Relaxed structures from a DFT study of N at the Σ13 (320)[001] symmetric tilt grain boundary in fcc Cu

They can include metastable forms and reference structures, such as a clean host or a free molecule. Learned potentials proposed many of the starting structures, and made any amorphous part.

A slab (Cu150N), relaxed in r2SCAN with the first 24 atoms held:
151
Lattice="5.3635 6.4461 0 -5.3635 6.4461 0 0 0 37.28" pbc="T T F"
Cu 0.001 3.443 16.398
Cu -1.787 9.889 16.398
Cu 1.788 9.889 16.398
Cu 0.001 1.024 16.873
Cu -1.787 7.47 16.873
Cu 1.788 7.47 16.873
Cu -1.787 4.942 17.011
Cu 1.788 4.942 17.011
Cu 0.001 11.388 17.011
Cu -1.787 2.52 18.138
Cu 1.788 2.519 18.138
Cu -3.575 6.287 18.144
Cu 0.001 6.287 18.144
Cu 3.576 6.287 18.144
Cu 0.001 8.966 18.138
Cu -1.787 4.937 19.281
Cu 1.788 4.937 19.281
Cu 0.001 11.383 19.281
Cu 0.001 1.023 19.424
Cu -1.787 7.469 19.424
Cu 1.788 7.469 19.424
Cu 0.001 3.444 19.907
Cu -1.787 9.89 19.907
Cu 1.788 9.89 19.907
Cu 0.003 1.498 6.511
Cu -1.785 7.944 6.51
Cu 1.79 7.943 6.51
Cu -1.786 5.475 6.94
Cu 1.79 5.475 6.939
Cu 0.002 11.922 6.94
Cu -1.786 2.987 7.36
Cu 1.79 2.987 7.36
Cu 0.002 9.433 7.36
Cu -3.573 6.945 7.83
Cu 0.002 6.945 7.828
Cu 3.578 6.945 7.829
Cu -3.574 4.457 8.283
Cu 0.002 4.456 8.282
Cu 3.578 4.457 8.282
Cu 0.002 2.007 8.867
Cu -1.786 8.453 8.867
Cu 1.79 8.453 8.867
Cu -1.786 5.962 9.347
Cu 1.79 5.962 9.347
Cu 0.002 12.408 9.347
Cu -1.786 3.486 9.825
Cu 1.79 3.486 9.825
Cu 0.001 9.932 9.825
Cu 0.001 7.449 10.346
Cu 3.577 7.45 10.347
Cu -3.574 7.45 10.347
Cu -3.574 4.963 10.798
Cu 0.002 4.963 10.797
Cu 3.577 4.964 10.798
Cu 0.001 2.487 11.333
Cu -1.786 8.933 11.334
Cu 1.789 8.934 11.334
Cu 0.001 0.013 11.823
Cu -1.787 6.459 11.824
Cu 1.789 6.459 11.824
Cu -1.787 3.963 12.285
Cu 1.789 3.964 12.285
Cu 0.001 10.409 12.285
Cu 0.001 7.951 12.85
Cu -3.574 7.951 12.85
Cu 3.577 7.951 12.85
Cu -3.575 5.461 13.26
Cu 0.001 5.461 13.259
Cu 3.577 5.461 13.26
Cu 0.001 2.972 13.834
Cu -1.786 9.418 13.835
Cu 1.789 9.418 13.835
Cu 0.001 0.526 14.319
Cu -1.787 6.973 14.32
Cu 1.789 6.973 14.319
Cu -1.786 4.44 14.703
Cu 1.789 4.441 14.703
Cu 0.002 10.886 14.704
Cu -3.575 8.464 15.411
Cu 0.001 8.463 15.411
Cu 3.577 8.464 15.412
Cu -3.575 5.968 15.693
Cu 0.001 5.968 15.692
Cu 3.576 5.968 15.692
Cu -3.577 5.968 20.599
Cu 0 5.968 20.596
Cu 3.578 5.968 20.598
Cu -3.575 8.463 20.885
Cu 0.001 8.463 20.882
Cu 3.576 8.463 20.884
Cu -1.789 4.441 21.593
Cu 1.791 4.441 21.593
Cu 0.001 10.887 21.592
Cu 0 0.527 21.977
Cu -1.789 6.973 21.971
Cu 1.791 6.973 21.971
Cu 0.001 2.973 22.458
Cu -1.785 9.417 22.461
Cu 1.787 9.417 22.462
Cu -3.575 5.461 23.032
Cu 0.001 5.461 23.024
Cu 3.578 5.462 23.032
Cu 0.002 7.95 23.442
Cu -3.574 7.953 23.447
Cu 3.577 7.953 23.447
Cu -1.786 3.965 24.011
Cu 1.788 3.964 24.012
Cu 0.001 10.411 24.015
Cu 0.001 0.012 24.471
Cu -1.786 6.462 24.468
Cu 1.788 6.462 24.468
Cu 0.001 2.488 24.962
Cu -1.785 8.933 24.961
Cu 1.788 8.933 24.961
Cu -3.575 4.964 25.489
Cu 0.001 4.965 25.48
Cu 3.577 4.964 25.489
Cu 0.001 7.455 25.948
Cu -3.58 7.448 25.951
Cu 3.582 7.447 25.951
Cu -1.792 3.476 26.472
Cu 1.794 3.476 26.471
Cu 0.001 9.92 26.486
Cu -1.789 5.958 26.952
Cu 1.792 5.958 26.952
Cu 0.001 12.395 26.965
Cu -1.793 8.445 27.443
Cu 1.796 8.445 27.443
Cu 0.002 2.001 27.453
Cu 0.002 4.473 27.935
Cu -3.576 4.472 27.955
Cu 3.579 4.472 27.955
Cu -3.576 6.965 28.42
Cu 0.002 6.968 28.407
Cu 3.579 6.965 28.42
Cu -1.768 2.986 28.968
Cu 1.773 2.986 28.968
Cu 0.002 9.404 28.996
Cu -1.779 5.478 29.463
Cu 1.783 5.478 29.463
Cu 0.001 11.85 29.497
Cu -1.796 7.943 29.909
Cu 1.799 7.943 29.909
Cu 0.002 1.594 29.981
Cu 0.002 4.043 30.347
Cu -1.845 10.39 30.345
Cu 1.848 10.39 30.345
Cu 0.002 6.503 30.779
Cu -3.529 6.433 30.854
Cu 3.532 6.432 30.854
N 0.001 0.09 31.106

A slab (Cu150N), relaxed in r2SCAN with the first 24 atoms held:
151
Lattice="5.3635 6.4461 0 -5.3635 6.4461 0 0 0 37.28" pbc="T T F"
Cu 0.001 3.443 16.398
Cu -1.787 9.889 16.398
Cu 1.788 9.889 16.398
Cu 0.001 1.024 16.873
Cu -1.787 7.47 16.873
Cu 1.788 7.47 16.873
Cu -1.787 4.942 17.011
Cu 1.788 4.942 17.011
Cu 0.001 11.388 17.011
Cu -1.787 2.52 18.138
Cu 1.788 2.519 18.138
Cu -3.575 6.287 18.144
Cu 0.001 6.287 18.144
Cu 3.576 6.287 18.144
Cu 0.001 8.966 18.138
Cu -1.787 4.937 19.281
Cu 1.788 4.937 19.281
Cu 0.001 11.383 19.281
Cu 0.001 1.023 19.424
Cu -1.787 7.469 19.424
Cu 1.788 7.469 19.424
Cu 0.001 3.444 19.907
Cu -1.787 9.89 19.907
Cu 1.788 9.89 19.907
N 3.577 6.648 6.214
Cu -0.267 1.454 6.454
Cu 2.057 7.899 6.454
Cu -1.786 7.954 6.496
Cu 2.094 5.446 6.838
Cu -0.303 11.893 6.838
Cu -1.786 5.533 6.919
Cu 1.719 2.928 7.298
Cu 0.073 9.375 7.298
Cu -1.787 3.127 7.426
Cu -3.675 6.936 7.733
Cu 0.102 6.936 7.733
Cu 3.577 6.984 8.143
Cu -3.663 4.501 8.198
Cu 0.091 4.5 8.196
Cu 3.578 4.325 8.369
Cu -1.786 8.379 8.829
Cu 0.014 2.026 8.869
Cu 1.776 8.472 8.869
Cu -1.786 5.932 9.295
Cu 1.766 5.936 9.355
Cu 0.025 12.382 9.355
Cu -1.787 3.485 9.831
Cu 1.786 3.463 9.816
Cu 0.004 9.909 9.816
Cu -3.566 7.427 10.326
Cu -0.008 7.427 10.327
Cu 3.576 7.464 10.455
Cu -3.568 4.946 10.783
Cu -0.006 4.946 10.782
Cu 3.576 4.969 10.808
Cu 0.017 2.481 11.342
Cu -1.787 8.924 11.307
Cu 1.772 8.927 11.341
Cu -1.788 6.442 11.804
Cu -5.345 6.453 11.835
Cu 1.771 6.452 11.835
Cu -1.787 3.948 12.285
Cu 1.792 3.961 12.28
Cu -0.003 10.407 12.28
Cu -3.561 7.944 12.845
Cu -0.014 7.944 12.845
Cu 3.576 7.957 12.892
Cu -3.567 5.45 13.257
Cu -0.007 5.45 13.257
Cu 3.577 5.465 13.264
Cu 0.012 2.968 13.838
Cu -1.787 9.417 13.827
Cu 1.778 9.414 13.838
Cu 0.01 0.524 14.321
Cu -1.787 6.966 14.316
Cu 1.779 6.971 14.32
Cu -1.787 4.43 14.705
Cu 1.792 4.44 14.703
Cu -0.002 10.886 14.703
Cu -3.572 8.462 15.411
Cu -0.003 8.462 15.412
Cu 3.576 8.463 15.422
Cu -3.573 5.964 15.691
Cu -0.002 5.964 15.691
Cu 3.576 5.971 15.693
Cu -3.575 5.967 20.596
Cu 0 5.967 20.596
Cu 3.576 5.967 20.597
Cu -3.575 8.462 20.883
Cu 0 8.462 20.884
Cu 3.576 8.462 20.885
Cu -1.787 4.44 21.593
Cu 1.789 4.44 21.593
Cu 0.001 10.886 21.592
Cu 0.001 0.525 21.972
Cu -1.787 6.971 21.973
Cu 1.788 6.971 21.971
Cu 0.002 2.97 22.461
Cu -1.787 9.416 22.46
Cu 1.789 9.416 22.46
Cu -3.574 5.46 23.027
Cu 0.001 5.46 23.027
Cu 3.577 5.46 23.028
Cu -3.574 7.949 23.444
Cu 0.001 7.949 23.444
Cu 3.577 7.949 23.444
Cu -1.787 3.96 24.015
Cu 1.789 3.962 24.016
Cu 0.001 10.408 24.016
Cu 0.002 0.011 24.468
Cu -1.787 6.457 24.47
Cu 1.789 6.457 24.469
Cu 0.001 2.483 24.961
Cu -1.787 8.93 24.961
Cu 1.789 8.929 24.96
Cu -3.574 4.961 25.486
Cu 0.001 4.961 25.486
Cu 3.577 4.962 25.487
Cu -3.574 7.45 25.946
Cu 0.001 7.45 25.946
Cu 3.577 7.449 25.946
Cu -1.787 3.473 26.482
Cu 1.789 3.474 26.483
Cu 0.001 9.92 26.482
Cu -1.786 5.958 26.954
Cu 1.789 5.958 26.953
Cu 0.002 12.404 26.953
Cu 0.002 1.999 27.443
Cu -1.786 8.445 27.443
Cu 1.789 8.446 27.442
Cu -3.574 4.47 27.949
Cu 0.002 4.47 27.949
Cu 3.577 4.47 27.95
Cu -3.574 6.967 28.416
Cu 0.002 6.967 28.416
Cu 3.577 6.967 28.416
Cu -1.785 2.97 28.999
Cu 1.79 2.97 29
Cu 0.002 9.416 28.999
Cu -1.786 5.456 29.464
Cu 1.789 5.455 29.464
Cu 0.003 11.902 29.464
Cu 0.002 1.503 29.917
Cu -1.786 7.949 29.916
Cu 1.79 7.949 29.916
Cu 0.002 3.985 30.352
Cu -1.786 10.431 30.352
Cu 1.791 10.431 30.351
Cu -3.573 6.464 30.773
Cu 0.002 6.463 30.773
Cu 3.578 6.463 30.771

A slab (Cu150N), relaxed in r2SCAN with the first 24 atoms held:
151
Lattice="5.3635 6.4461 0 -5.3635 6.4461 0 0 0 37.28" pbc="T T F"
Cu 0.001 3.443 16.398
Cu -1.787 9.889 16.398
Cu 1.788 9.889 16.398
Cu 0.001 1.024 16.873
Cu -1.787 7.47 16.873
Cu 1.788 7.47 16.873
Cu -1.787 4.942 17.011
Cu 1.788 4.942 17.011
Cu 0.001 11.388 17.011
Cu -1.787 2.52 18.138
Cu 1.788 2.519 18.138
Cu -3.575 6.287 18.144
Cu 0.001 6.287 18.144
Cu 3.576 6.287 18.144
Cu 0.001 8.966 18.138
Cu -1.787 4.937 19.281
Cu 1.788 4.937 19.281
Cu 0.001 11.383 19.281
Cu 0.001 1.023 19.424
Cu -1.787 7.469 19.424
Cu 1.788 7.469 19.424
Cu 0.001 3.444 19.907
Cu -1.787 9.89 19.907
Cu 1.788 9.89 19.907
Cu 0.002 1.398 6.471
Cu -1.753 7.935 6.514
Cu 1.757 7.934 6.514
N 0.001 3.259 6.773
Cu -1.798 5.505 6.919
Cu 1.8 5.505 6.92
Cu 0.003 11.897 6.928
Cu -1.816 2.991 7.299
Cu 1.819 2.992 7.299
Cu 0.002 9.428 7.37
Cu -3.564 6.922 7.833
Cu 3.568 6.921 7.833
Cu 0.001 6.957 7.867
Cu -3.575 4.451 8.282
Cu 0.001 4.485 8.295
Cu 3.579 4.45 8.281
Cu 0.001 1.978 8.896
Cu -1.798 8.465 8.861
Cu 1.802 8.465 8.861
Cu 0.001 12.402 9.341
Cu -1.787 5.965 9.352
Cu 1.79 5.965 9.352
Cu -1.789 3.483 9.819
Cu 1.791 3.483 9.818
Cu 0.001 9.928 9.829
Cu -3.571 7.449 10.352
Cu 3.573 7.449 10.352
Cu 0.001 7.454 10.356
Cu -3.575 4.963 10.797
Cu 0.001 4.966 10.793
Cu 3.578 4.964 10.797
Cu 0.002 2.486 11.343
Cu -1.788 8.929 11.336
Cu 1.79 8.929 11.336
Cu 0.002 0.016 11.82
Cu -1.79 6.458 11.834
Cu 1.792 6.459 11.835
Cu -1.788 3.962 12.277
Cu 1.79 3.962 12.277
Cu 0.001 10.409 12.284
Cu -3.574 7.952 12.86
Cu 0.001 7.951 12.851
Cu 3.576 7.951 12.861
Cu -3.579 5.462 13.26
Cu 0.001 5.461 13.26
Cu 3.581 5.462 13.26
Cu 0.001 2.976 13.839
Cu -1.786 9.42 13.833
Cu 1.787 9.42 13.833
Cu 0 0.529 14.319
Cu -1.785 6.975 14.325
Cu 1.786 6.974 14.326
Cu -1.79 4.444 14.698
Cu 1.791 4.444 14.699
Cu 0.001 10.887 14.705
Cu -3.574 8.465 15.413
Cu 0 8.464 15.411
Cu 3.576 8.465 15.412
Cu -3.576 5.969 15.692
Cu 0 5.966 15.692
Cu 3.577 5.969 15.691
Cu -3.575 5.968 20.596
Cu 0 5.969 20.596
Cu 3.576 5.968 20.595
Cu -3.575 8.463 20.884
Cu 0 8.463 20.882
Cu 3.576 8.463 20.885
Cu -1.787 4.442 21.593
Cu 1.789 4.441 21.593
Cu 0.002 10.888 21.593
Cu 0.001 0.527 21.971
Cu -1.787 6.973 21.971
Cu 1.789 6.973 21.972
Cu 0.001 2.972 22.459
Cu -1.786 9.419 22.46
Cu 1.789 9.418 22.46
Cu -3.574 5.462 23.028
Cu 0.002 5.462 23.027
Cu 3.577 5.462 23.027
Cu -3.574 7.951 23.443
Cu 0.002 7.951 23.442
Cu 3.577 7.951 23.444
Cu -1.786 3.964 24.016
Cu 1.789 3.964 24.016
Cu 0.001 10.41 24.016
Cu 0.001 0.014 24.468
Cu -1.786 6.46 24.468
Cu 1.789 6.46 24.468
Cu 0.001 2.486 24.959
Cu -1.786 8.932 24.959
Cu 1.789 8.932 24.959
Cu -3.574 4.964 25.486
Cu 0.002 4.964 25.486
Cu 3.577 4.964 25.486
Cu -3.574 7.452 25.945
Cu 0.002 7.453 25.945
Cu 3.577 7.453 25.945
Cu -1.786 3.476 26.482
Cu 1.79 3.476 26.482
Cu 0.002 9.922 26.483
Cu -1.786 5.961 26.952
Cu 1.79 5.961 26.952
Cu 0.002 12.407 26.952
Cu 0.002 2.003 27.441
Cu -1.786 8.449 27.441
Cu 1.79 8.449 27.442
Cu -3.573 4.473 27.949
Cu 0.003 4.473 27.949
Cu 3.578 4.473 27.949
Cu -3.574 6.97 28.414
Cu 0.002 6.971 28.415
Cu 3.578 6.971 28.415
Cu -1.785 2.973 28.999
Cu 1.791 2.973 28.999
Cu 0.003 9.419 28.999
Cu -1.785 5.459 29.463
Cu 1.79 5.459 29.463
Cu 0.002 11.905 29.463
Cu 0.003 1.506 29.915
Cu -1.785 7.953 29.915
Cu 1.791 7.953 29.915
Cu 0.004 3.989 30.351
Cu -1.785 10.434 30.351
Cu 1.791 10.434 30.351
Cu -3.573 6.467 30.769
Cu 0.003 6.468 30.77
Cu 3.578 6.467 30.77
